Relaxed surfaces of Zr3B4Cd2 (P-3m1)

Miller indices refer to the conventional cell with roughly a = 3.2 Å, c = 29.3 Å. A slab's termination, or an adsorbate's site, needn't be the most stable one. Unless it was free, the lattice is the bulk crystal's, which may come from another functional.

A (10-13) slab (32 B, 16 Cd and 24 Zr atoms), relaxed in r2SCAN with the first 40 atoms held:
72
Lattice="3.1874 0 0 1.5937 30.2915 0 0 0 29.4653" pbc="T T F"
B 3.187 1.001 11.839
B 1.594 24.763 11.896
Zr 3.187 22.794 12.293
Zr 1.594 6.307 12.39
Cd 3.187 16.514 12.421
Cd 1.594 13.922 12.641
B 1.594 0.747 12.723
B 1.594 20.837 12.693
B 3.187 4.421 12.81
Zr 1.594 29.126 13.136
Zr 3.187 26.175 13.254
B 3.187 20.588 13.579
B 1.594 4.172 13.696
Cd 1.594 11.087 13.748
B 1.594 24.262 13.667
Cd 3.187 8.495 13.968
Zr 1.594 18.702 14
Zr 3.187 2.215 14.097
B 1.594 0.247 14.494
B 3.187 24.008 14.551
Zr 1.594 22.04 14.948
Zr 3.187 5.552 15.045
Cd 1.594 15.759 15.076
Cd 3.187 13.168 15.296
B 3.187 20.082 15.348
B 1.594 30.284 15.378
B 1.594 3.666 15.466
Zr 3.187 28.371 15.791
Zr 1.594 25.42 15.909
B 1.594 19.834 16.234
B 3.187 23.507 16.322
B 3.187 3.418 16.352
Cd 3.187 10.332 16.404
Cd 1.594 7.741 16.624
Zr 3.187 17.948 16.655
Zr 1.594 1.46 16.752
B 1.594 29.783 17.149
B 1.594 23.253 17.206
Zr 3.187 21.285 17.603
Zr 1.594 4.797 17.7
B 3.187 5.755 7.839
B 1.594 5.62 8.315
Zr 3.187 3.609 8.807
B 1.594 1.808 9.344
Zr 3.187 7.021 9.731
B 3.187 1.506 10.053
B 1.594 5.129 10.147
Zr 1.594 26.709 10.491
Zr 3.187 29.934 10.488
B 3.187 4.899 11.029
Cd 1.594 9.266 11.208
Cd 3.187 11.807 11.239
B 3.187 25.106 11.159
Zr 1.594 2.971 11.497
Cd 1.594 12.471 17.816
Cd 3.187 15 17.817
B 3.187 29.458 17.892
B 1.594 19.354 18.037
Zr 1.594 27.835 18.549
Zr 3.187 24.599 18.562
B 3.187 19.115 18.918
B 1.594 22.739 19.026
Cd 3.187 6.979 19.204
Cd 1.594 9.56 19.237
Zr 1.594 17.199 19.321
B 3.187 22.417 19.751
Zr 1.594 20.593 20.255
Cd 3.187 11.858 20.377
B 3.187 18.646 20.681
Cd 1.594 14.374 20.753
B 1.594 18.319 21.433
Zr 3.187 16.769 22.085

A (01-13) slab (32 B, 16 Cd and 24 Zr atoms), relaxed in r2SCAN with the first 26 atoms held:
72
Lattice="3.1874 0 0 -1.5937 30.2915 0 0 0 26.4488" pbc="T T F"
Zr 1.594 6.491 11.437
Zr 0 30.199 11.395
B 0 8.446 11.839
Cd 0 15.363 11.786
Cd 1.594 17.947 12.008
B 1.594 24.864 11.955
Zr 1.594 3.111 12.398
Zr 0 26.819 12.356
B 1.594 8.7 12.723
B 0 5.026 12.81
B 1.594 28.79 12.753
Zr 0 10.583 13.144
Cd 1.594 20.79 13.113
Cd 1.594 13.275 13.336
Zr 0 23.482 13.305
B 0 29.039 13.638
B 1.594 5.275 13.696
B 1.594 25.364 13.726
Zr 0 0.663 14.051
Zr 0 7.246 14.093
Cd 1.594 16.118 14.441
B 1.594 9.2 14.494
B 0 25.619 14.61
Cd 0 18.702 14.663
Zr 1.594 27.574 15.011
Zr 0 3.865 15.053
B 0 3.702 7.815
Cd 1.594 19.585 7.865
Zr 0 22.246 7.866
B 1.594 3.823 8.302
B 1.594 23.814 8.552
Zr 0 5.841 8.78
Zr 1.594 29.355 8.874
Cd 0 17.272 9.049
B 1.594 7.642 9.307
Cd 1.594 14.749 9.284
B 0 24.142 9.307
Zr 0 2.34 9.689
Zr 1.594 26.05 9.736
B 0 7.957 10.021
B 1.594 4.3 10.133
B 0 28.03 10.153
Zr 1.594 9.772 10.495
Cd 0 20.067 10.479
Cd 0 12.499 10.555
Zr 1.594 22.713 10.657
B 0 4.533 11.012
B 1.594 28.258 11.009
B 0 24.609 11.081
B 1.594 5.807 15.44
B 0 9.456 15.367
B 0 29.532 15.437
Zr 1.594 11.352 15.791
Cd 0 21.566 15.894
Cd 0 13.998 15.97
Zr 1.594 24.292 15.953
B 0 6.035 16.296
B 1.594 29.764 16.315
B 0 26.107 16.428
Zr 1.594 8.014 16.713
Zr 1.594 1.433 16.76
B 0 9.923 17.141
B 1.594 26.423 17.141
Cd 1.594 19.316 17.165
Cd 0 16.793 17.4
Zr 1.594 4.71 17.574
Zr 0 28.223 17.669
B 1.594 10.251 17.897
B 1.594 30.241 18.147
B 1.594 0.071 18.634
Zr 0 11.819 18.583
Cd 1.594 14.48 18.584

A (01-12) slab (32 B, 16 Cd and 24 Zr atoms), relaxed in r2SCAN with the first 28 atoms held:
72
Lattice="3.1874 0 0 0 29.656 0 0 0 25.6344" pbc="T T F"
B 1.594 7.428 10.787
B 1.594 27.094 10.806
Zr 0 2.064 10.866
Zr 0 21.758 10.881
B 1.594 3.935 11.448
Cd 1.594 14.322 11.353
B 1.594 23.596 11.469
B 0 7.602 11.69
B 0 27.263 11.711
Cd 0 16.876 11.806
Zr 1.594 9.439 12.278
Zr 1.594 29.134 12.293
B 0 4.103 12.353
B 0 23.77 12.373
Cd 0 12.103 12.71
Zr 1.594 6.031 12.924
Zr 1.594 25.681 12.947
Cd 0 19.608 13.161
B 0 7.941 13.499
B 0 27.608 13.518
Zr 1.594 2.578 13.578
Zr 1.594 22.272 13.593
Cd 0 14.836 14.065
B 0 4.448 14.161
B 0 24.109 14.181
B 1.594 8.116 14.402
B 1.594 27.777 14.423
Cd 1.594 17.389 14.518
Zr 1.594 5.025 7.6
Zr 1.594 24.711 7.62
Cd 0 18.77 7.836
Zr 1.594 1.755 8.138
Zr 1.594 21.398 8.116
B 0 6.778 8.197
B 0 26.435 8.242
B 0 3.477 8.793
Cd 0 13.867 8.807
B 0 23.134 8.799
B 1.594 7.051 8.919
Cd 1.594 16.405 8.854
B 1.594 26.703 8.97
Zr 0 28.553 9.532
Zr 0 8.835 9.554
B 1.594 3.635 9.669
B 1.594 23.293 9.665
Cd 1.594 11.537 9.852
Zr 0 5.497 10.276
Zr 0 25.147 10.303
Cd 1.594 19.115 10.498
Zr 0 9.998 14.947
Zr 0 0.051 14.962
B 1.594 4.571 15.069
B 1.594 24.267 15.082
Cd 1.594 12.613 15.416
Zr 0 6.58 15.659
Zr 0 26.217 15.683
Cd 1.594 20.056 15.955
B 1.594 8.509 16.179
B 1.594 28.151 16.182
Zr 0 2.936 16.306
Zr 0 22.702 16.259
B 1.594 4.908 16.91
B 1.594 24.577 16.945
B 0 8.772 16.964
B 0 28.388 16.97
Cd 1.594 15.257 17.113
Cd 0 17.761 17.083
B 0 4.977 17.382
B 0 24.646 17.438
Zr 1.594 0.17 17.841
Zr 1.594 10.239 17.795
Cd 0 12.876 18.075

A (10-12) slab (32 B, 16 Cd and 24 Zr atoms), relaxed in r2SCAN with the first 28 atoms held:
72
Lattice="3.1874 0 0 0 29.656 0 0 0 25.6277" pbc="T T F"
Cd 1.594 14.649 10.779
B 1.594 25.039 10.875
B 0 1.708 11.137
B 0 21.372 11.117
Zr 1.594 7.041 11.211
Zr 1.594 19.531 11.705
B 0 5.201 11.799
B 0 24.865 11.779
B 1.594 1.534 12.04
Cd 1.594 11.924 12.136
Zr 1.594 22.94 12.35
Cd 0 9.363 12.587
Zr 0 29.322 12.623
B 1.594 5.033 12.703
B 0 21.026 12.924
Cd 1.594 16.696 13.04
Zr 1.594 26.393 13.005
Zr 0 3.119 13.277
Cd 0 14.135 13.492
B 0 24.525 13.587
B 1.594 1.194 13.849
B 1.594 20.858 13.829
Zr 0 6.527 13.923
Zr 0 19.018 14.417
B 1.594 4.687 14.511
B 1.594 24.351 14.491
B 0 1.02 14.753
Cd 0 11.41 14.848
Zr 1.594 27.244 7.637
Cd 1.594 17.526 7.798
Zr 0 4.115 7.948
B 0 21.974 7.859
Cd 0 14.982 8.065
B 1.594 21.871 8.34
B 0 25.707 8.338
B 1.594 2.377 8.544
Zr 0 7.381 8.487
Zr 0 19.962 8.965
B 1.594 5.664 9.134
B 1.594 25.438 9.108
B 0 2.111 9.293
Cd 0 12.333 9.358
Zr 0 23.505 9.625
Cd 1.594 9.823 9.673
Zr 1.594 0.253 9.824
B 0 5.5 10.008
B 1.594 21.522 10.207
Zr 0 26.999 10.349
Cd 0 17.165 10.481
Zr 1.594 3.651 10.626
Zr 0 22.408 15.002
Cd 1.594 8.894 15.146
Zr 1.594 28.715 15.279
B 0 4.537 15.42
B 1.594 20.559 15.62
Zr 0 25.806 15.803
Zr 1.594 2.554 16.003
Cd 0 16.236 15.955
Cd 1.594 13.726 16.27
B 1.594 23.948 16.335
B 0 0.621 16.519
B 0 20.395 16.493
Zr 1.594 6.097 16.663
Zr 1.594 18.678 17.141
B 0 23.682 17.084
B 1.594 0.352 17.29
B 0 4.188 17.287
Cd 1.594 11.077 17.562
Zr 1.594 21.944 17.68
B 1.594 4.085 17.769
Cd 0 8.533 17.83
Zr 0 28.47 17.991

A (10-10) slab (32 B, 16 Cd and 24 Zr atoms), relaxed in r2SCAN with the first 32 atoms held:
72
Lattice="3.1874 0 0 0 29.1376 0 0 0 26.0415" pbc="T T F"
Zr 0 1.403 11.181
Zr 0 4.918 11.181
Zr 0 8.387 11.181
Cd 0 13.357 11.181
Cd 0 18.214 11.181
B 0 22.45 11.181
B 0 26.005 11.181
B 1.594 3.133 12.101
B 1.594 6.688 12.101
Cd 1.594 10.924 12.101
Cd 1.594 15.781 12.101
Zr 1.594 20.751 12.101
Zr 1.594 24.22 12.101
Zr 1.594 27.734 12.101
B 0 3.13 13.021
B 0 6.691 13.021
B 0 22.446 13.021
B 0 26.007 13.021
Zr 1.594 1.403 13.941
Zr 1.594 4.918 13.941
Zr 1.594 8.387 13.941
Cd 1.594 13.357 13.941
Cd 1.594 18.214 13.941
B 1.594 22.45 13.941
B 1.594 26.005 13.941
B 0 3.133 14.861
B 0 6.688 14.861
Cd 0 10.924 14.861
Cd 0 15.781 14.861
Zr 0 20.751 14.861
Zr 0 24.22 14.861
Zr 0 27.734 14.861
B 0 22.453 7.847
B 0 26.094 7.899
Zr 1.594 1.643 8.401
Zr 1.594 8.206 8.418
B 1.594 22.414 8.352
B 1.594 26.102 8.392
Zr 1.594 4.917 8.497
Cd 1.594 18.133 8.541
Cd 1.594 13.231 8.579
Cd 0 10.794 9.116
Cd 0 15.696 9.131
Zr 0 20.696 9.315
Zr 0 24.243 9.336
B 0 3.184 9.398
B 0 6.652 9.388
Zr 0 27.867 9.366
B 1.594 3.161 10.292
B 1.594 6.663 10.279
B 1.594 22.423 10.264
B 1.594 26.065 10.275
B 1.594 3.072 15.767
B 1.594 6.714 15.778
B 1.594 22.475 15.762
B 1.594 25.976 15.75
B 0 25.954 16.643
Zr 0 1.271 16.675
Zr 0 4.895 16.705
Zr 0 8.441 16.726
B 0 22.485 16.654
Cd 0 13.442 16.91
Cd 0 18.344 16.925
Cd 1.594 11.004 17.5
Cd 1.594 15.907 17.463
Zr 1.594 24.22 17.544
B 1.594 3.035 17.649
Zr 1.594 20.931 17.623
Zr 1.594 27.495 17.641
B 1.594 6.724 17.69
B 0 3.044 18.142
B 0 6.685 18.195
